Relaxed structures from a DFT study of Si at the coincidence interface of Cu(111) with N-terminated WC-type TaN(0001)

They can include metastable forms and reference structures, such as a clean host or a free molecule. Learned potentials proposed many of the starting structures, and made any amorphous part.

A periodic cell (Cu83N36SiTa27), relaxed in r2SCAN with the first 30 atoms held:
147
Lattice="7.5849 4.3791 0 -7.5849 4.3791 0 0 0 23.9352" pbc="T T T"
Ta 0.839 1.458 19.832
Ta -1.682 2.921 19.832
Ta 3.375 2.921 19.832
Ta -4.218 4.385 19.832
Ta 0.839 4.386 19.832
Ta 5.896 4.386 19.832
Ta -1.69 5.837 19.832
Ta 3.367 5.837 19.832
Ta 0.846 7.3 19.832
N -3.373 2.922 20.979
N 1.684 2.921 20.979
N -0.844 7.301 20.979
N -0.844 1.462 21.097
N -5.901 4.381 21.088
N -0.844 4.381 21.088
N 4.212 4.381 21.088
N -3.372 5.841 21.097
N 1.684 5.841 21.097
Cu 0.449 0.778 22.65
Cu -0.899 2.923 22.65
Cu 4.158 2.923 22.65
Cu -4.611 5.063 22.65
Cu 0.446 5.063 22.65
Cu 5.502 5.063 22.65
Cu -2.079 5.157 22.65
Cu 2.977 5.157 22.65
Cu 1.63 7.302 22.65
Cu -3.373 2.922 22.855
Cu 1.684 2.921 22.855
Cu -0.844 7.301 22.855
Cu -2.105 2.169 0.841
Cu 0.396 2.196 0.842
Cu 2.953 2.17 0.842
Cu -5.903 4.382 0.775
Cu -3.359 4.397 0.842
Cu -0.846 4.38 0.776
Cu 1.697 4.397 0.841
Cu 4.209 4.38 0.774
Cu 6.753 4.397 0.841
Cu -2.131 6.576 0.842
Cu 0.424 6.55 0.842
Cu 2.925 6.576 0.842
Cu -0.848 1.463 2.909
Cu 1.679 1.457 2.888
Cu -4.641 3.659 2.885
Cu -2.102 3.651 2.885
Cu 0.417 3.657 2.888
Cu 2.952 3.652 2.887
Cu 5.469 3.657 2.886
Cu -3.374 5.842 2.908
Cu -0.848 5.833 2.886
Cu 1.681 5.844 2.908
Cu 4.206 5.834 2.886
Cu 0.425 8.035 2.885
Cu -3.372 2.923 4.948
Cu -0.844 7.302 4.946
Cu 0.419 0.739 4.96
Cu -0.839 2.924 4.958
Cu 1.684 2.923 4.961
Cu 4.208 2.922 4.959
Cu -4.639 5.119 4.957
Cu -2.106 5.11 4.954
Cu 0.423 5.111 4.96
Cu 2.942 5.109 4.958
Cu 5.471 5.112 4.954
Cu 1.685 7.309 4.954
Cu -2.103 2.196 7.012
Cu 2.949 2.199 7.048
Cu -5.902 4.392 7.012
Cu -3.378 4.389 7.012
Cu -0.838 4.38 7.012
Cu 1.68 4.383 7.049
Cu 4.205 4.38 7.012
Cu 6.734 4.388 7.013
Cu -2.11 6.565 7.013
Cu 0.426 6.577 7.012
Cu 2.945 6.567 7.012
Cu 0.422 2.192 7.05
Cu -0.867 1.452 9.116
Cu 1.708 1.451 9.116
Cu -4.653 3.644 9.059
Cu 0.398 3.642 9.116
Cu 5.458 3.642 9.065
Cu -2.108 3.677 9.058
Cu 2.95 3.682 9.116
Cu -3.348 5.833 9.116
Cu -0.823 5.833 9.064
Cu 4.231 5.833 9.058
Cu 1.683 5.872 9.117
Cu 0.421 8.058 9.065
Cu -3.371 2.924 10.985
Si 1.686 2.924 11.04
Cu -0.843 7.304 10.991
Cu 0.444 0.807 11.179
Cu -0.897 2.921 11.181
Cu 4.14 2.907 11.18
Cu -4.605 5.069 11.182
Cu 0.474 5.058 11.181
Cu 5.498 5.061 11.191
Cu -2.071 5.158 11.191
Cu 2.974 5.162 11.181
Cu 1.629 7.312 11.191
N -0.847 1.465 12.755
N 1.685 2.922 12.788
N -5.897 4.379 12.752
N -0.85 4.382 12.751
N 4.214 4.388 12.752
N -3.373 5.84 12.755
N 1.686 5.844 12.755
N -3.373 2.923 12.862
N -0.844 7.302 12.866
Ta 0.837 1.452 14.021
Ta -1.677 2.922 14.008
Ta 3.381 2.924 14.021
Ta -4.219 4.39 14.009
Ta 0.835 4.391 14.021
Ta 5.899 4.381 14.013
Ta -1.686 5.843 14.013
Ta 3.365 5.834 14.009
Ta 0.84 7.302 14.013
N -0.843 1.462 15.5
N -3.372 2.922 15.503
N 1.684 2.922 15.491
N -5.902 4.382 15.499
N -0.843 4.383 15.499
N 4.213 4.381 15.5
N -3.372 5.843 15.5
N 1.683 5.841 15.5
N -0.844 7.301 15.513
Ta 0.842 1.463 16.92
Ta -1.687 2.922 16.921
Ta 3.369 2.922 16.92
Ta -4.215 4.382 16.921
Ta 0.842 4.381 16.92
Ta 5.898 4.381 16.923
Ta -1.687 5.842 16.923
Ta 3.37 5.842 16.921
Ta 0.841 7.301 16.923
N -0.843 1.463 18.342
N -3.372 2.922 18.336
N 1.684 2.922 18.336
N -5.9 4.382 18.341
N -0.844 4.381 18.341
N 4.212 4.382 18.341
N -3.373 5.841 18.343
N 1.685 5.841 18.342
N -0.844 7.301 18.336

A periodic cell (Cu83N36SiTa27), relaxed in r2SCAN with the first 30 atoms held:
147
Lattice="7.5849 4.3791 0 -7.5849 4.3791 0 0 0 23.9352" pbc="T T T"
Ta 0.839 1.458 19.832
Ta -1.682 2.921 19.832
Ta 3.375 2.921 19.832
Ta -4.218 4.385 19.832
Ta 0.839 4.386 19.832
Ta 5.896 4.386 19.832
Ta -1.69 5.837 19.832
Ta 3.367 5.837 19.832
Ta 0.846 7.3 19.832
N -3.373 2.922 20.979
N 1.684 2.921 20.979
N -0.844 7.301 20.979
N -0.844 1.462 21.097
N -5.901 4.381 21.088
N -0.844 4.381 21.088
N 4.212 4.381 21.088
N -3.372 5.841 21.097
N 1.684 5.841 21.097
Cu 0.449 0.778 22.65
Cu -0.899 2.923 22.65
Cu 4.158 2.923 22.65
Cu -4.611 5.063 22.65
Cu 0.446 5.063 22.65
Cu 5.502 5.063 22.65
Cu -2.079 5.157 22.65
Cu 2.977 5.157 22.65
Cu 1.63 7.302 22.65
Cu -3.373 2.922 22.855
Cu 1.684 2.921 22.855
Cu -0.844 7.301 22.855
Cu -2.104 2.17 0.841
Cu 0.397 2.196 0.838
Cu 2.953 2.17 0.841
Cu -5.902 4.381 0.774
Cu -3.36 4.397 0.84
Cu -0.846 4.38 0.775
Cu 1.698 4.396 0.841
Cu 4.21 4.381 0.774
Cu 6.754 4.397 0.839
Cu 0.424 6.548 0.839
Cu -2.132 6.575 0.839
Cu 2.924 6.577 0.839
Cu -0.844 1.463 2.903
Cu 1.68 1.455 2.884
Cu -4.64 3.659 2.886
Cu -2.104 3.653 2.884
Cu 0.417 3.655 2.881
Cu 2.954 3.654 2.885
Cu 5.471 3.656 2.882
Cu -3.374 5.843 2.906
Cu -0.85 5.834 2.884
Cu 1.683 5.844 2.903
Cu 4.206 5.838 2.882
Cu 0.425 8.031 2.881
Cu -0.842 2.923 4.948
Cu 0.421 5.111 4.942
Cu 5.474 5.116 4.941
Cu -0.846 7.301 4.945
Cu 0.421 0.732 4.951
Cu -3.373 2.926 4.956
Cu 1.688 2.921 4.952
Cu 4.213 2.925 4.956
Cu -4.635 5.115 4.955
Cu -2.111 5.111 4.957
Cu 2.946 5.117 4.953
Cu 1.685 7.305 4.952
Cu -2.102 2.195 7.012
Cu 0.421 2.188 7.015
Cu 2.961 2.193 7.032
Cu -5.895 4.385 7.004
Cu -3.379 4.393 7.037
Cu -0.837 4.38 6.993
Cu 1.681 4.388 7.014
Cu 4.212 4.394 6.993
Cu 6.732 4.388 7.003
Cu -2.113 6.565 7.022
Cu 0.424 6.57 7.002
Cu 2.946 6.576 7.029
Cu 5.456 3.651 9.049
Cu 0.415 8.048 9.035
Cu 1.7 1.444 9.066
Cu -0.849 1.467 9.107
Cu 0.412 3.641 9.074
Cu -4.665 3.668 9.097
Cu -2.085 3.671 9.05
Cu 2.959 3.691 9.054
Cu -0.819 5.825 9.054
Cu 1.686 5.839 9.109
Cu 4.231 5.843 9.074
Cu -3.378 5.84 9.18
Cu 1.745 2.849 10.988
Cu -3.403 3.014 10.994
Cu -0.844 7.309 10.971
Cu 0.388 0.77 11.134
Cu 4.211 2.989 11.149
Cu 1.602 7.251 11.142
Cu -0.887 2.916 11.185
Cu 0.492 5.015 11.191
Cu 5.487 5.121 11.183
Cu -2.005 5.156 11.151
Cu 2.983 5.173 11.187
Si -4.604 5.076 11.416
N -5.801 4.433 12.659
N -0.849 4.382 12.741
N 4.213 4.381 12.748
N -3.464 5.782 12.675
N 1.691 5.85 12.747
N -0.837 1.461 12.753
N -0.842 7.297 12.843
N -3.375 2.933 12.877
N 1.692 2.914 12.862
Ta 0.833 1.468 14.017
Ta -1.677 2.924 14.012
Ta 3.373 2.933 14.018
Ta 0.837 4.392 14.012
Ta 5.903 4.377 14.001
Ta -1.69 5.834 14.005
Ta 3.365 5.835 14.012
Ta 0.851 7.302 14.004
Ta -4.202 4.359 14.086
N -0.842 1.463 15.5
N -3.368 2.916 15.52
N 1.685 2.922 15.504
N -5.904 4.382 15.502
N -0.845 4.388 15.496
N 4.212 4.381 15.499
N -3.37 5.844 15.504
N 1.681 5.846 15.497
N -0.84 7.295 15.492
Ta 0.842 1.462 16.922
Ta -1.685 2.921 16.924
Ta 3.371 2.922 16.922
Ta -4.215 4.382 16.934
Ta 0.841 4.383 16.92
Ta 5.899 4.381 16.918
Ta -1.685 5.842 16.919
Ta 3.37 5.84 16.924
Ta 0.841 7.301 16.919
N -0.844 1.461 18.342
N -3.371 2.92 18.339
N 1.685 2.922 18.337
N -5.902 4.381 18.344
N -0.844 4.382 18.341
N 4.214 4.381 18.341
N -3.371 5.843 18.345
N 1.684 5.842 18.342
N -0.844 7.301 18.334

A periodic cell (Cu83N36SiTa27), relaxed in r2SCAN with the first 30 atoms held:
147
Lattice="7.5849 4.3791 0 -7.5849 4.3791 0 0 0 23.9352" pbc="T T T"
Ta 0.839 1.458 19.832
Ta -1.682 2.921 19.832
Ta 3.375 2.921 19.832
Ta -4.218 4.385 19.832
Ta 0.839 4.386 19.832
Ta 5.896 4.386 19.832
Ta -1.69 5.837 19.832
Ta 3.367 5.837 19.832
Ta 0.846 7.3 19.832
N -3.373 2.922 20.979
N 1.684 2.921 20.979
N -0.844 7.301 20.979
N -0.844 1.462 21.097
N -5.901 4.381 21.088
N -0.844 4.381 21.088
N 4.212 4.381 21.088
N -3.372 5.841 21.097
N 1.684 5.841 21.097
Cu 0.449 0.778 22.65
Cu -0.899 2.923 22.65
Cu 4.158 2.923 22.65
Cu -4.611 5.063 22.65
Cu 0.446 5.063 22.65
Cu 5.502 5.063 22.65
Cu -2.079 5.157 22.65
Cu 2.977 5.157 22.65
Cu 1.63 7.302 22.65
Cu -3.373 2.922 22.855
Cu 1.684 2.921 22.855
Cu -0.844 7.301 22.855
Cu -2.102 2.168 0.84
Cu 0.399 2.194 0.84
Cu 2.955 2.168 0.842
Cu -5.9 4.379 0.775
Cu -3.356 4.396 0.841
Cu -0.843 4.378 0.775
Cu 1.701 4.396 0.84
Cu 4.213 4.378 0.776
Cu 6.757 4.395 0.842
Cu 0.426 6.547 0.841
Cu -2.129 6.573 0.842
Cu 2.928 6.573 0.842
Cu -0.84 1.462 2.907
Cu 1.685 1.454 2.886
Cu 2.959 3.65 2.886
Cu -4.634 3.655 2.882
Cu -2.097 3.651 2.885
Cu 0.423 3.654 2.883
Cu 5.479 3.655 2.883
Cu -3.366 5.839 2.91
Cu -0.842 5.831 2.886
Cu 1.688 5.839 2.906
Cu 4.214 5.832 2.887
Cu 0.431 8.03 2.886
Cu 0.427 0.733 4.958
Cu -3.365 2.92 4.95
Cu -0.832 2.921 4.955
Cu 1.693 2.919 4.957
Cu 4.225 2.92 4.953
Cu -4.628 5.109 4.952
Cu -2.095 5.106 4.962
Cu 0.429 5.109 4.956
Cu 2.954 5.107 4.957
Cu 5.484 5.108 4.951
Cu -0.836 7.299 4.951
Cu 1.697 7.301 4.95
Cu -2.108 2.181 7.008
Cu 0.429 2.185 7.038
Cu 2.977 2.183 7.015
Cu -5.889 4.38 7.001
Cu -3.365 4.381 7.023
Cu -0.826 4.372 7.018
Cu 1.687 4.38 7.036
Cu 4.22 4.374 7.004
Cu 6.744 4.388 7.023
Cu -2.096 6.558 7.025
Cu 0.437 6.584 7.01
Cu 2.951 6.558 7.023
Cu 1.717 1.437 9.071
Cu -0.826 1.474 9.139
Cu -4.646 3.636 9.066
Si 0.414 3.636 9.066
Cu 5.469 3.644 9.069
Cu -2.079 3.669 9.072
Cu 2.969 3.668 9.074
Cu -3.354 5.835 9.136
Cu -0.808 5.812 9.074
Cu 1.689 5.828 9.139
Cu 4.237 5.821 9.069
Cu 0.434 8.052 9.068
Cu -3.364 2.928 10.988
Cu 1.65 2.939 10.976
Cu -0.843 7.297 10.989
Cu 0.443 0.764 11.213
Cu -0.895 2.925 11.191
Cu 4.145 2.921 11.194
Cu -4.615 5.071 11.192
Cu 0.449 5.07 11.187
Cu 5.511 5.062 11.192
Cu -2.094 5.168 11.216
Cu 2.99 5.171 11.212
Cu 1.636 7.298 11.193
N -5.898 4.385 12.75
N -0.845 4.386 12.749
N 4.214 4.384 12.749
N -0.845 1.463 12.757
N -3.374 5.846 12.758
N 1.683 5.844 12.756
N -3.373 2.922 12.865
N 1.686 2.92 12.857
N -0.843 7.305 12.866
Ta 0.839 1.46 14.014
Ta -1.68 2.925 14.013
Ta 3.374 2.926 14.013
Ta -4.216 4.387 14.013
Ta 0.84 4.385 14.013
Ta 5.895 4.386 14.014
Ta -1.689 5.84 14.015
Ta 3.367 5.84 14.015
Ta 0.847 7.302 14.012
N -0.844 1.464 15.502
N -3.372 2.923 15.508
N 1.685 2.923 15.506
N -5.9 4.383 15.502
N -0.844 4.383 15.501
N 4.212 4.383 15.503
N -3.372 5.843 15.504
N 1.683 5.842 15.503
N -0.844 7.302 15.509
Ta 0.842 1.463 16.922
Ta -1.687 2.923 16.922
Ta 3.369 2.923 16.922
Ta -4.215 4.382 16.923
Ta 0.842 4.382 16.922
Ta 5.898 4.383 16.922
Ta -1.686 5.843 16.923
Ta 3.37 5.842 16.923
Ta 0.841 7.302 16.923
N -0.844 1.463 18.343
N -3.373 2.922 18.337
N 1.684 2.922 18.337
N -5.901 4.382 18.342
N -0.844 4.382 18.342
N 4.212 4.382 18.342
N -3.373 5.842 18.343
N 1.684 5.842 18.343
N -0.844 7.302 18.337

A periodic cell (Cu83N36SiTa27), relaxed in r2SCAN with the first 30 atoms held:
147
Lattice="7.5849 4.3791 0 -7.5849 4.3791 0 0 0 23.9352" pbc="T T T"
Ta 0.839 1.458 19.832
Ta -1.682 2.921 19.832
Ta 3.375 2.921 19.832
Ta -4.218 4.385 19.832
Ta 0.839 4.386 19.832
Ta 5.896 4.386 19.832
Ta -1.69 5.837 19.832
Ta 3.367 5.837 19.832
Ta 0.846 7.3 19.832
N -3.373 2.922 20.979
N 1.684 2.921 20.979
N -0.844 7.301 20.979
N -0.844 1.462 21.097
N -5.901 4.381 21.088
N -0.844 4.381 21.088
N 4.212 4.381 21.088
N -3.372 5.841 21.097
N 1.684 5.841 21.097
Cu 0.449 0.778 22.65
Cu -0.899 2.923 22.65
Cu 4.158 2.923 22.65
Cu -4.611 5.063 22.65
Cu 0.446 5.063 22.65
Cu 5.502 5.063 22.65
Cu -2.079 5.157 22.65
Cu 2.977 5.157 22.65
Cu 1.63 7.302 22.65
Cu -3.373 2.922 22.855
Cu 1.684 2.921 22.855
Cu -0.844 7.301 22.855
Cu -2.103 2.17 0.84
Cu 0.398 2.197 0.841
Cu 2.954 2.17 0.841
Cu -5.901 4.38 0.775
Cu -3.358 4.396 0.84
Cu -0.845 4.38 0.775
Cu 1.699 4.396 0.84
Cu 4.212 4.38 0.776
Cu 6.756 4.397 0.84
Cu 0.425 6.55 0.84
Cu -2.129 6.575 0.841
Cu 2.927 6.576 0.841
Cu -0.841 1.464 2.903
Cu 1.684 1.456 2.885
Cu -4.635 3.657 2.886
Cu -2.099 3.652 2.885
Cu 0.42 3.657 2.886
Cu 2.957 3.653 2.885
Cu 5.478 3.658 2.886
Cu -3.37 5.843 2.902
Cu -0.844 5.836 2.885
Cu 1.687 5.843 2.901
Cu 4.214 5.835 2.886
Cu 0.43 8.033 2.885
Cu 4.219 2.923 4.95
Cu -4.628 5.115 4.949
Cu -2.104 5.115 4.95
Cu 0.425 0.735 4.954
Cu -3.364 2.922 4.958
Cu -0.837 2.924 4.954
Cu 1.689 2.924 4.957
Cu 0.427 5.117 4.95
Cu 2.951 5.113 4.951
Cu 5.483 5.115 4.955
Cu -0.837 7.305 4.957
Cu 1.693 7.302 4.951
Cu -2.091 2.193 7.028
Cu 0.42 2.185 7.026
Cu 2.959 2.193 7.022
Cu -5.882 4.377 6.99
Cu -3.367 4.389 7.022
Cu -0.838 4.398 6.989
Cu 1.681 4.388 7.025
Cu 4.207 4.376 6.99
Cu 6.743 4.394 7.027
Cu -2.106 6.569 7.022
Cu 0.435 6.58 7.025
Cu 2.955 6.562 7.025
Cu 1.698 1.45 9.069
Si -0.839 1.463 9.143
Cu -4.652 3.645 9.065
Cu 0.394 3.633 9.073
Cu -2.093 3.668 9.069
Cu 2.958 3.677 9.065
Cu 5.466 3.654 9.069
Cu -3.367 5.844 9.135
Cu -0.82 5.829 9.065
Cu 1.69 5.843 9.139
Cu 4.252 5.825 9.073
Cu 0.425 8.071 9.072
Cu -3.382 2.931 10.996
Cu 1.701 2.932 10.996
Cu -0.84 7.287 10.996
Cu 0.446 0.791 11.18
Cu -0.9 2.913 11.18
Cu 4.168 2.922 11.195
Cu -4.608 5.073 11.195
Cu 0.455 5.065 11.195
Cu 5.519 5.065 11.181
Cu -2.081 5.154 11.195
Cu 2.979 5.163 11.196
Cu 1.631 7.301 11.196
N -5.901 4.381 12.748
N -0.841 4.383 12.748
N 4.213 4.385 12.748
N -0.844 1.463 12.759
N -3.372 5.843 12.757
N 1.685 5.842 12.756
N -3.373 2.921 12.868
N 1.684 2.924 12.868
N -0.842 7.302 12.868
Ta 0.841 1.458 14.015
Ta -1.681 2.924 14.015
Ta 3.377 2.923 14.013
Ta -4.217 4.387 14.013
Ta 0.841 4.385 14.014
Ta 5.896 4.385 14.015
Ta -1.689 5.836 14.013
Ta 3.368 5.838 14.013
Ta 0.847 7.301 14.013
N -0.843 1.463 15.502
N -3.371 2.922 15.509
N 1.685 2.922 15.509
N -5.9 4.382 15.502
N -0.844 4.381 15.502
N 4.214 4.381 15.502
N -3.372 5.842 15.503
N 1.685 5.842 15.504
N -0.844 7.301 15.509
Ta 0.842 1.462 16.923
Ta -1.687 2.922 16.923
Ta 3.37 2.922 16.923
Ta -4.215 4.381 16.923
Ta 0.842 4.382 16.923
Ta 5.899 4.381 16.923
Ta -1.686 5.842 16.923
Ta 3.37 5.842 16.923
Ta 0.842 7.301 16.923
N -0.844 1.462 18.343
N -3.373 2.922 18.337
N 1.685 2.922 18.337
N -5.9 4.382 18.342
N -0.844 4.382 18.342
N 4.213 4.382 18.342
N -3.372 5.841 18.343
N 1.684 5.841 18.344
N -0.844 7.301 18.337

A periodic cell (Cu84N36SiTa27), relaxed in r2SCAN with the first 30 atoms held:
148
Lattice="7.5849 4.3791 0 -7.5849 4.3791 0 0 0 23.9352" pbc="T T T"
Ta 0.839 1.458 19.832
Ta -1.682 2.921 19.832
Ta 3.375 2.921 19.832
Ta -4.218 4.385 19.832
Ta 0.839 4.386 19.832
Ta 5.896 4.386 19.832
Ta -1.69 5.837 19.832
Ta 3.367 5.837 19.832
Ta 0.846 7.3 19.832
N -3.373 2.922 20.979
N 1.684 2.921 20.979
N -0.844 7.301 20.979
N -0.844 1.462 21.097
N -5.901 4.381 21.088
N -0.844 4.381 21.088
N 4.212 4.381 21.088
N -3.372 5.841 21.097
N 1.684 5.841 21.097
Cu 0.449 0.778 22.65
Cu -0.899 2.923 22.65
Cu 4.158 2.923 22.65
Cu -4.611 5.063 22.65
Cu 0.446 5.063 22.65
Cu 5.502 5.063 22.65
Cu -2.079 5.157 22.65
Cu 2.977 5.157 22.65
Cu 1.63 7.302 22.65
Cu -3.373 2.922 22.855
Cu 1.684 2.921 22.855
Cu -0.844 7.301 22.855
Cu -5.895 4.384 0.739
Cu -0.835 4.384 0.746
Cu 4.218 4.383 0.746
Cu -2.092 2.172 0.808
Cu 0.403 2.201 0.814
Cu 2.965 2.17 0.809
Cu -3.346 4.405 0.807
Cu 1.709 4.399 0.809
Cu 6.762 4.405 0.808
Cu -2.124 6.58 0.814
Cu 0.435 6.552 0.804
Cu 2.927 6.579 0.8
Cu 1.695 1.453 2.816
Cu 2.972 3.648 2.828
Cu -4.622 3.666 2.806
Cu -2.076 3.664 2.823
Cu 0.436 3.66 2.832
Cu 5.484 3.666 2.829
Cu -0.823 5.847 2.818
Cu 1.699 5.847 2.831
Cu 4.214 5.846 2.804
Cu 0.437 8.042 2.813
Cu -0.834 1.475 2.853
Cu -3.351 5.849 2.853
Cu -3.339 2.946 4.835
Cu 2.964 5.11 4.841
Cu 5.454 5.149 4.841
Cu 1.708 7.317 4.829
Cu 0.433 0.745 4.862
Cu -0.811 2.94 4.892
Cu 1.71 2.886 4.858
Cu 4.241 2.924 4.895
Cu -4.605 5.112 4.852
Cu -2.045 5.144 4.859
Cu 0.457 5.122 4.855
Cu -0.822 7.323 4.857
Cu 1.72 4.297 6.833
Cu -3.253 4.445 6.835
Cu 6.652 4.468 6.816
Cu 2.99 6.58 6.829
Cu 2.997 2.143 6.936
Cu -2.077 2.255 6.926
Cu -5.878 4.39 6.859
Cu -0.752 4.425 6.927
Cu 4.201 4.38 6.911
Cu 0.469 6.597 6.869
Cu 0.428 2.171 6.974
Cu -2.039 6.616 6.97
Cu -4.431 3.739 8.734
Cu 0.195 8.211 8.714
Cu 1.775 5.659 8.751
Cu 4.269 5.85 8.883
Cu 1.706 1.4 8.994
Cu 0.472 3.628 9.027
Cu 2.981 3.553 8.957
Cu -1.958 3.769 8.957
Cu -3.232 5.881 9.039
Cu -0.696 5.9 9.024
Cu -0.874 1.552 9.135
Cu 5.419 3.706 9.061
Cu 1.575 7.372 10.21
Cu -3.236 2.948 10.765
Cu -4.521 5.119 10.939
Cu 3.049 5.099 10.854
Cu 1.729 2.914 10.971
Cu -0.775 7.358 10.963
Cu 0.491 0.759 11.142
Cu 0.568 5.152 11.098
Cu 4.21 2.926 11.201
Cu -0.812 2.974 11.196
Cu 5.522 5.107 11.219
Cu -2.002 5.192 11.182
Si 2.492 7.288 12.114
N -0.835 1.456 12.75
N -0.844 4.391 12.742
N -3.478 2.918 12.8
N -5.887 4.31 12.788
N 4.216 4.392 12.762
N -3.372 5.832 12.759
N 1.696 5.903 12.794
N 1.684 2.92 12.851
N -0.814 7.302 12.863
Ta 0.839 1.459 14.034
Ta -1.699 2.921 14.013
Ta 3.361 2.92 13.998
Ta 0.836 4.38 14.031
Ta 5.897 4.394 14.006
Ta -1.689 5.826 14.002
Ta -4.2 4.425 14.111
Ta 3.385 5.793 14.115
Ta 0.79 7.299 14.141
N -0.846 1.47 15.501
N -3.372 2.921 15.532
N 1.675 2.921 15.51
N -5.905 4.389 15.547
N -0.846 4.372 15.499
N 4.217 4.371 15.523
N -3.369 5.849 15.521
N 1.679 5.831 15.546
N -0.863 7.3 15.533
Ta 0.837 1.465 16.933
Ta -1.688 2.921 16.926
Ta 3.367 2.921 16.93
Ta -4.216 4.383 16.95
Ta 0.837 4.377 16.933
Ta 5.896 4.382 16.932
Ta -1.689 5.84 16.931
Ta 3.369 5.838 16.95
Ta 0.838 7.3 16.958
N -0.847 1.462 18.347
N -3.371 2.921 18.348
N 1.684 2.922 18.341
N -0.847 4.381 18.346
N 4.213 4.377 18.349
N -3.372 5.844 18.35
N -0.851 7.3 18.346
N -5.903 4.384 18.356
N 1.682 5.838 18.357

A slab (Cu84N36SiTa27), relaxed in r2SCAN with the first 30 atoms held:
148
Lattice="7.5849 4.3791 0 -7.5849 4.3791 0 0 0 35.15" pbc="T T F"
Ta 0.838 1.462 13.418
Ta -1.683 2.925 13.418
Ta 3.374 2.925 13.418
Ta -4.218 4.389 13.418
Ta 0.839 4.39 13.418
Ta 5.895 4.39 13.418
Ta -1.69 5.841 13.418
Ta 3.366 5.841 13.418
Ta 0.846 7.304 13.418
N -3.373 2.926 14.565
N 1.684 2.925 14.565
N -0.845 7.305 14.565
N -0.845 1.466 14.683
N -5.901 4.385 14.675
N -0.845 4.385 14.675
N 4.212 4.385 14.675
N -3.373 5.845 14.683
N 1.684 5.845 14.683
Cu 0.448 0.782 16.236
Cu -0.899 2.927 16.236
Cu 4.157 2.927 16.236
Cu -4.612 5.067 16.236
Cu 0.445 5.067 16.236
Cu 5.502 5.067 16.236
Cu -2.08 5.161 16.236
Cu 2.977 5.161 16.236
Cu 1.629 7.306 16.236
Cu -3.373 2.926 16.441
Cu 1.684 2.925 16.441
Cu -0.845 7.305 16.441
Si -0.004 0.008 5.414
N -0.769 1.334 6.356
N -6.058 4.387 6.356
N -0.768 7.441 6.356
N -3.386 2.907 6.474
N 1.673 2.912 6.499
N -0.823 4.387 6.474
N 4.229 4.387 6.498
N -3.386 5.867 6.474
N 1.673 5.862 6.499
Ta -1.685 2.921 7.53
Ta 3.374 2.917 7.525
Ta -4.219 4.386 7.53
Ta 0.831 4.386 7.525
Ta -1.686 5.848 7.53
Ta 3.374 5.854 7.525
Ta 0.872 1.52 7.619
Ta 5.834 4.386 7.619
Ta 0.871 7.252 7.619
N -0.851 1.477 9.083
N -3.368 2.934 9.098
N 1.683 2.925 9.12
N -5.889 4.385 9.083
N -0.855 4.385 9.098
N 4.213 4.385 9.119
N -3.368 5.836 9.098
N 1.683 5.846 9.119
N -0.851 7.294 9.083
Ta 0.84 1.464 10.514
Ta -1.689 2.928 10.502
Ta 3.37 2.923 10.512
Ta -4.213 4.385 10.502
Ta 0.839 4.385 10.511
Ta 5.9 4.385 10.514
Ta -1.689 5.843 10.502
Ta 3.37 5.847 10.511
Ta 0.839 7.307 10.514
N -0.845 1.466 11.934
N -3.373 2.926 11.924
N 1.683 2.925 11.926
N -5.901 4.385 11.933
N -0.845 4.386 11.929
N 4.212 4.385 11.93
N -3.373 5.844 11.93
N 1.683 5.845 11.931
N -0.845 7.304 11.928
Cu -5.902 4.384 18.298
Cu -0.846 4.384 18.298
Cu 4.211 4.384 18.298
Cu -2.103 2.175 18.366
Cu 0.398 2.2 18.366
Cu 2.953 2.175 18.366
Cu -3.359 4.401 18.366
Cu 1.698 4.401 18.365
Cu 6.754 4.401 18.366
Cu -2.131 6.579 18.366
Cu 0.425 6.554 18.366
Cu 2.926 6.579 18.366
Cu -0.846 1.466 20.435
Cu 1.679 1.458 20.412
Cu -4.643 3.66 20.412
Cu -2.103 3.656 20.412
Cu 0.414 3.66 20.412
Cu 2.953 3.656 20.412
Cu 5.47 3.66 20.412
Cu -3.375 5.845 20.435
Cu -0.849 5.837 20.412
Cu 1.682 5.845 20.435
Cu 4.208 5.837 20.412
Cu 0.425 8.035 20.412
Cu 0.42 0.735 22.487
Cu -3.373 2.925 22.474
Cu -0.845 2.928 22.487
Cu 1.683 2.925 22.474
Cu 4.212 2.928 22.487
Cu -4.639 5.114 22.487
Cu -2.108 5.114 22.487
Cu 0.417 5.114 22.487
Cu 2.948 5.114 22.487
Cu 5.474 5.114 22.487
Cu -0.845 7.305 22.474
Cu 1.683 7.307 22.487
Cu -2.11 2.196 24.549
Cu 0.42 2.197 24.549
Cu 2.947 2.196 24.549
Cu -3.373 4.384 24.549
Cu 1.683 4.384 24.549
Cu 6.74 4.384 24.549
Cu -2.108 6.576 24.549
Cu 0.418 6.575 24.549
Cu 2.949 6.576 24.549
Cu -5.902 4.385 24.551
Cu -0.845 4.385 24.551
Cu 4.211 4.385 24.551
Cu -0.843 1.467 26.608
Cu 1.685 1.467 26.61
Cu -4.636 3.657 26.61
Cu -2.107 3.657 26.61
Cu 0.421 3.657 26.61
Cu 2.949 3.657 26.61
Cu 5.477 3.657 26.61
Cu -3.372 5.846 26.608
Cu -0.843 5.846 26.61
Cu 1.685 5.846 26.608
Cu 4.213 5.846 26.61
Cu 0.421 8.036 26.61
Cu 0.42 0.737 28.651
Cu -3.373 2.926 28.651
Cu -0.845 2.926 28.651
Cu 1.684 2.926 28.651
Cu 4.212 2.926 28.651
Cu -4.637 5.115 28.651
Cu -2.109 5.116 28.651
Cu 0.419 5.115 28.651
Cu 2.948 5.116 28.651
Cu 5.476 5.115 28.651
Cu -0.844 7.305 28.651
Cu 1.684 7.305 28.651
